Relaxed structures: P-3m1 BaMg2Sb2(0001) on P63/mmc BN(0001)

1 cell of BaMg2Sb2(0001) on 4 of BN(0001), with [2-1-10] along [11-20]; the film is strained by +4.8% and +4.8% in the plane and −3.0% along its normal. The learned potential PET-MAD placed the film on the substrate, for up to three pairs of terminations. DFT then relaxed up to 6 Å on each side of the interface, with the rest of the substrate held and the rest of the film rigid, and the same atoms of each slab alone.

The interface (24 B, 3 Ba, 6 Mg, 24 N and 6 Sb atoms), relaxed in r2SCAN+rVV10:
63
Lattice="5.0046 0 0 -2.5023 4.3341 0 0 0 56" pbc="T T F"
N 1.268 0.723 7.53
N 3.77 0.723 7.53
B 0.017 1.445 7.531
B 2.519 1.445 7.531
N 0.016 2.89 7.53
N 2.519 2.89 7.53
B -1.234 3.612 7.531
B 1.268 3.612 7.531
B 1.242 0.713 10.854
B 3.744 0.713 10.854
N -0.01 1.436 10.854
N 2.493 1.436 10.854
B -0.01 2.88 10.854
B 2.493 2.88 10.854
N -1.261 3.603 10.854
N 1.241 3.603 10.854
N 1.251 0.722 14.222
N 3.753 0.722 14.222
B 0 1.445 14.222
B 2.502 1.445 14.222
N 0 2.889 14.222
N 2.502 2.889 14.222
B -1.251 3.612 14.222
B 1.251 3.612 14.222
B 1.251 0.722 17.458
B 3.753 0.722 17.458
N 0 1.445 17.458
N 2.502 1.445 17.458
B 0 2.889 17.458
B 2.502 2.889 17.458
N -1.251 3.612 17.458
N 1.251 3.612 17.458
N 1.254 0.724 20.791
N 3.756 0.725 20.791
B 0.003 1.447 20.791
B 2.505 1.447 20.789
N 0.003 2.891 20.79
N 2.505 2.892 20.791
B -1.248 3.614 20.791
B 1.254 3.614 20.791
B 1.238 0.72 24.128
B 3.752 0.719 24.128
N -0.007 1.446 24.09
B -0.008 2.89 24.096
B 2.494 2.897 24.128
N -1.258 3.612 24.09
N 1.243 3.612 24.09
N 2.495 1.445 24.201
Mg 2.493 1.449 27.304
Sb 4.994 0.005 27.839
Ba -0.008 2.893 30.025
Sb 2.494 1.449 32.121
Mg 4.997 0.004 32.949
Mg 2.495 1.448 34.989
Sb 4.995 0.004 35.817
Ba -0.008 2.893 37.922
Sb 2.494 1.449 40.025
Mg 4.997 0.004 40.853
Mg 2.495 1.448 42.893
Sb 4.995 0.004 43.721
Ba -0.006 2.897 45.807
Sb 2.492 1.451 48.029
Mg 4.992 0.007 48.459

The strained slab of P-3m1 BaMg2Sb2(0001) alone (3 Ba, 6 Mg and 6 Sb atoms), relaxed in r2SCAN+rVV10:
15
Lattice="5.0046 0 0 -2.5023 4.3341 0 0 0 34.56" pbc="T T F"
Mg 2.487 1.453 6.742
Sb 4.992 0.006 7.169
Ba -0.013 2.895 9.393
Sb 2.49 1.453 11.48
Mg 4.994 0.008 12.308
Mg 2.492 1.452 14.348
Sb 4.992 0.008 15.176
Ba -0.011 2.897 17.28
Sb 2.49 1.453 19.384
Mg 4.994 0.008 20.212
Mg 2.492 1.452 22.252
Sb 4.992 0.008 23.08
Ba -0.009 2.901 25.166
Sb 2.489 1.455 27.388
Mg 4.989 0.011 27.818
